Relaxed structures: R-3c Ga2O3(0001) on Fm-3m SnTe(111)

3 cells of Ga2O3(0001) on 4 of SnTe(111), with [01-10] along [10-1]; the film is strained by +3.8% and +3.8% in the plane and −2.4% along its normal. The learned potential PET-MAD placed the film on the substrate, for up to three pairs of terminations. DFT then relaxed up to 6 Å on each side of the interface, with the rest of the substrate held and the rest of the film rigid, and the same atoms of each slab alone.

The interface (48 Ga, 72 O, 28 Sn and 28 Te atoms), relaxed in r2SCAN+rVV10:
176
Lattice="-8.9622 0 0 4.4811 -7.7615 0 0 0 56" pbc="T T F"
Sn -0.058 -5.209 6.812
Sn -2.298 -1.329 6.812
Te 2.212 -6.482 8.283
Te -2.199 -6.432 8.343
Te -4.44 -2.551 8.343
Te -0.029 -2.602 8.283
Sn -2.295 -3.905 10.031
Sn -4.535 -0.024 10.031
Sn 2.21 -3.907 10.339
Sn -0.03 -0.026 10.339
Te -4.503 -5.185 12.001
Te -6.744 -1.305 12.001
Te 0.037 -5.148 12.069
Te -2.204 -1.267 12.069
Sn -2.24 -6.468 13.874
Sn 2.24 -6.468 13.874
Sn -4.481 -2.587 13.874
Sn 0 -2.587 13.874
Te -2.24 -3.881 15.704
Te 2.241 -3.881 15.704
Te -4.481 0 15.704
Te 0 0 15.704
Sn -4.481 -5.174 17.533
Sn 0 -5.174 17.533
Sn -6.722 -1.294 17.533
Sn -2.24 -1.294 17.533
Te -2.24 -6.468 19.362
Te 2.24 -6.468 19.362
Te -4.481 -2.587 19.362
Te 0 -2.587 19.362
Sn -2.24 -3.881 21.192
Sn 2.241 -3.881 21.192
Sn -4.481 0 21.192
Sn 0 0 21.192
Te -4.481 -5.174 23.021
Te 0 -5.174 23.021
Te -6.722 -1.294 23.021
Te -2.24 -1.294 23.021
Sn -2.24 -6.468 24.851
Sn 2.24 -6.468 24.851
Sn -4.481 -2.587 24.851
Sn 0 -2.587 24.851
Te -6.691 -3.908 26.565
Te -2.271 -3.887 26.595
Te 0.03 -7.699 26.747
Te -0.009 -0.068 26.742
Sn -4.478 -5.178 28.357
Sn -6.71 -1.205 28.436
Sn 0.032 -5.257 28.512
Sn -2.035 -1.141 28.845
Te -2.244 -6.522 30.126
Te 2.217 -6.374 30.306
Te -4.417 -2.937 30.705
Te 0.207 -1.884 30.783
Sn -4.527 -0.108 31.666
Sn -1.595 -3.945 32.07
Ga -0.029 -0.979 33.249
Ga -4.65 -3.518 33.295
O 1.545 -7.1 33.802
O -4.565 -6.975 33.826
O -0.174 -4.293 33.838
O -1.562 -1.995 33.841
O -6.099 -4.492 33.888
O -3.017 -4.354 33.86
O -7.438 -1.751 33.947
O -1.512 -7.004 33.965
O -4.624 -1.764 33.956
Ga 0.076 -6.092 34.291
Ga -3.076 -6.132 34.668
Ga 1.447 -3.485 34.677
Ga -3.013 -1.038 34.69
Ga 2.967 -6.199 34.917
Ga -6.061 -0.933 35.085
Ga -1.556 -3.501 35.238
O 1.24 -5.338 35.779
O -4.445 -5.36 36.014
O -1.667 -5.287 36.044
O -1.696 -0.184 36.017
O -3.047 -7.678 36.086
O -6.228 -2.783 36.095
O 0.06 -2.761 36.095
O -3.053 -2.543 36.079
O -4.467 -0.143 36.058
Ga -4.588 -3.569 36.804
Ga -0.087 -0.907 36.802
Ga -0.104 -6.145 36.968
Ga -3.109 -6.122 37.445
Ga 1.403 -3.422 37.514
Ga -3.074 -0.952 37.456
O -4.584 -7.126 38.241
O 1.267 -6.906 38.247
O -0.048 -4.532 38.234
O -5.97 -4.325 38.206
O -3.225 -4.319 38.23
O -4.578 -1.96 38.237
O -1.446 -1.719 38.24
O -1.458 -6.865 38.262
O -7.698 -1.677 38.264
Ga 2.9 -6.1 39.013
Ga -1.581 -3.513 39.013
Ga -6.062 -0.926 39.013
Ga -0.087 -6.1 39.639
Ga -4.568 -3.513 39.639
Ga -0.087 -0.926 39.639
O 2.899 -7.668 40.417
O -4.704 -5.316 40.417
O 1.543 -5.316 40.417
O -1.582 -5.081 40.417
O -2.938 -2.729 40.417
O -0.223 -2.729 40.417
O -6.063 -2.494 40.417
O -7.419 -0.142 40.417
O -4.704 -0.142 40.417
Ga -3.075 -6.1 41.195
Ga 1.406 -3.513 41.195
Ga -3.075 -0.926 41.195
Ga 2.9 -6.1 41.822
Ga -1.581 -3.513 41.822
Ga -6.062 -0.926 41.822
O 1.407 -7.121 42.6
O -4.431 -6.884 42.599
O -1.717 -6.884 42.6
O -3.075 -4.534 42.6
O -6.199 -4.297 42.6
O 0.05 -4.297 42.599
O -7.556 -1.947 42.6
O -4.431 -1.71 42.599
O -1.717 -1.71 42.6
Ga -0.087 -6.1 43.378
Ga -4.568 -3.513 43.378
Ga -0.087 -0.926 43.378
Ga -3.074 -6.1 44.005
Ga 1.407 -3.513 44.005
Ga -3.074 -0.926 44.005
O -0.088 -7.668 44.782
O -1.445 -5.316 44.783
O 1.271 -5.316 44.782
O -4.569 -5.081 44.782
O -5.926 -2.729 44.783
O -3.21 -2.729 44.782
O -0.088 -2.494 44.782
O -7.692 -0.142 44.782
O -1.445 -0.142 44.783
Ga 2.899 -6.1 45.575
Ga -1.582 -3.513 45.575
Ga -6.063 -0.926 45.575
Ga -0.088 -6.101 46.15
Ga -4.569 -3.514 46.15
Ga -0.088 -0.926 46.15
O -1.578 -7.092 46.985
O -4.68 -6.901 46.985
O 1.518 -6.897 46.984
O -6.059 -4.505 46.985
O -2.963 -4.309 46.984
O -0.199 -4.314 46.985
O -1.578 -1.917 46.985
O -7.444 -1.722 46.984
O -4.68 -1.726 46.985
Ga -3.075 -6.1 47.965
Ga 1.406 -3.513 47.965
Ga -3.075 -0.926 47.965
Ga 2.9 -6.101 48.337
Ga -1.581 -3.514 48.337
Ga -6.062 -0.926 48.337
O -3.04 -7.737 49.148
O -4.511 -5.31 49.148
O -1.674 -5.251 49.15
O 1.44 -5.15 49.148
O -6.155 -2.664 49.15
O -0.03 -2.723 49.148
O -3.041 -2.563 49.148
O -4.511 -0.136 49.148
O -1.674 -0.077 49.15
Ga -0.088 -6.099 49.205
Ga -4.569 -3.512 49.205
Ga -0.088 -0.925 49.205

The strained slab of R-3c Ga2O3(0001) alone (48 Ga and 72 O atoms), relaxed in r2SCAN+rVV10:
120
Lattice="-8.9622 0 0 4.4811 -7.7615 0 0 0 28.8" pbc="T T F"
O -1.607 -7.056 6.771
O 1.508 -6.955 6.77
O -4.618 -6.894 6.77
Ga -0.078 -6.106 6.762
O -6.088 -4.468 6.77
O -2.974 -4.368 6.77
O -0.137 -4.307 6.77
Ga -4.56 -3.518 6.762
O -1.607 -1.881 6.771
O -7.455 -1.78 6.77
O -4.618 -1.72 6.77
Ga -0.079 -0.931 6.762
Ga -3.066 -6.106 7.573
Ga 1.415 -3.519 7.573
Ga -3.066 -0.931 7.573
Ga 2.908 -6.106 7.946
Ga -1.573 -3.519 7.945
Ga -6.053 -0.932 7.945
O -3.071 -7.706 8.928
O -4.449 -5.302 8.928
O -1.678 -5.31 8.928
O 1.41 -5.119 8.928
O -6.16 -2.723 8.928
O 0.032 -2.715 8.927
O -3.071 -2.532 8.927
O -4.449 -0.128 8.928
O -1.678 -0.135 8.928
Ga -0.079 -6.106 9.774
Ga -4.56 -3.519 9.774
Ga -0.079 -0.932 9.774
Ga -3.066 -6.106 10.333
Ga 1.414 -3.519 10.333
Ga -3.066 -0.932 10.333
O -4.551 -7.123 11.132
O -1.443 -6.884 11.131
O 1.277 -6.899 11.132
O -0.07 -4.536 11.132
O -5.925 -4.297 11.131
O -3.204 -4.312 11.132
O -4.551 -1.948 11.132
O -7.685 -1.724 11.131
O -1.444 -1.71 11.132
Ga 2.908 -6.106 11.902
Ga -1.573 -3.519 11.902
Ga -6.054 -0.932 11.902
Ga -0.079 -6.107 12.529
Ga -4.56 -3.519 12.529
Ga -0.079 -0.932 12.529
O 2.908 -7.674 13.307
O -4.696 -5.323 13.307
O 1.551 -5.322 13.307
O -1.573 -5.087 13.307
O -2.93 -2.735 13.307
O -0.215 -2.736 13.307
O -6.055 -2.5 13.307
O -7.411 -0.148 13.307
O -4.696 -0.148 13.307
Ga -3.066 -6.107 14.085
Ga 1.415 -3.52 14.085
Ga -3.066 -0.932 14.085
Ga 2.908 -6.107 14.711
Ga -1.573 -3.52 14.711
Ga -6.054 -0.932 14.711
O 1.415 -7.127 15.49
O -4.423 -6.891 15.489
O -1.709 -6.891 15.489
O -3.066 -4.54 15.49
O -6.19 -4.303 15.489
O 0.058 -4.303 15.489
O -7.547 -1.953 15.49
O -4.423 -1.716 15.489
O -1.709 -1.716 15.489
Ga -0.079 -6.106 16.268
Ga -4.56 -3.519 16.268
Ga -0.079 -0.932 16.268
Ga -3.066 -6.107 16.894
Ga 1.415 -3.519 16.894
Ga -3.066 -0.932 16.894
O -0.08 -7.674 17.672
O -1.436 -5.322 17.672
O 1.279 -5.323 17.672
O -4.561 -5.087 17.672
O -5.917 -2.735 17.672
O -3.202 -2.736 17.672
O -0.08 -2.5 17.672
O -7.683 -0.148 17.672
O -1.436 -0.148 17.672
Ga 2.907 -6.107 18.465
Ga -1.574 -3.519 18.465
Ga -6.055 -0.932 18.465
Ga -0.079 -6.107 19.04
Ga -4.561 -3.52 19.04
Ga -0.08 -0.933 19.04
O -1.57 -7.098 19.875
O -4.671 -6.907 19.875
O 1.526 -6.903 19.874
O -6.051 -4.511 19.875
O -2.955 -4.316 19.874
O -0.19 -4.32 19.875
O -1.57 -1.924 19.875
O -7.436 -1.729 19.874
O -4.671 -1.733 19.875
Ga -3.067 -6.106 20.855
Ga 1.414 -3.519 20.855
Ga -3.067 -0.932 20.855
Ga 2.908 -6.107 21.227
Ga -1.573 -3.52 21.227
Ga -6.054 -0.933 21.227
O -3.032 -7.743 22.038
O -4.503 -5.316 22.038
O -1.666 -5.257 22.04
O 1.449 -5.156 22.038
O -6.147 -2.67 22.04
O -0.022 -2.729 22.038
O -3.032 -2.569 22.038
O -4.503 -0.142 22.038
O -1.666 -0.083 22.04
Ga -0.079 -6.106 22.095
Ga -4.56 -3.519 22.095
Ga -0.079 -0.931 22.095
